Relaxed structures: Co3N

In Co3N, one N atom in 6 was replaced by H or F. All runs used one cell of 24 atoms, in which the atoms and the lattice relaxed.

H substituting for N in Co3N (P6322), 1 in 6, spin-polarized, relaxed in PBEsol:
{"group": "R32", "cell": {"a": 7.704, "c": 12.761}, "sites": [["Co", "18f", 0.1049, 0.5557, 0.4158], ["Co", "18f", 0.1072, 0.8877, 0.0813], ["Co", "18f", 0.108, 0.5579, 0.0835], ["H", "3a", 0, 0, 0], ["N", "6c", 0, 0, 0.3331], ["N", "9e", 0, 0.3322, 0.5]]}

H substituting for N in Co3N (P6322), 1 in 6, spin-polarized, relaxed in r2SCAN (doubtful):
{"group": "R32", "cell": {"a": 7.825, "c": 12.778}, "sites": [["Co", "18f", 0.1047, 0.886, 0.0798], ["Co", "18f", 0.1069, 0.5565, 0.4152], ["Co", "18f", 0.1073, 0.5578, 0.0838], ["H", "3a", 0, 0, 0], ["N", "6c", 0, 0, 0.334], ["N", "9e", 0, 0.3363, 0.5]]}

F substituting for N in Co3N (P6322), 1 in 6, spin-polarized, relaxed in PBEsol:
{"group": "R32", "cell": {"a": 7.922, "c": 12.7}, "sites": [["Co", "18f", 0.0766, 0.5559, 0.7549], ["Co", "18f", 0.1083, 0.5548, 0.419], ["Co", "18f", 0.1091, 0.2235, 0.4123], ["F", "3a", 0, 0, 0], ["N", "6c", 0, 0, 0.3288], ["N", "9e", 0, 0.3337, 0.5]]}

F substituting for N in Co3N (P6322), 1 in 6, spin-polarized, relaxed in r2SCAN (doubtful):
{"group": "R32", "cell": {"a": 8.141, "c": 12.716}, "sites": [["Co", "18f", 0.0672, 0.5666, 0.257], ["Co", "18f", 0.0989, 0.2195, 0.9109], ["Co", "18f", 0.1048, 0.2169, 0.254], ["F", "3b", 0, 0, 0.5], ["N", "6c", 0, 0, 0.1716], ["N", "9d", 0, 0.3407, 0]]}
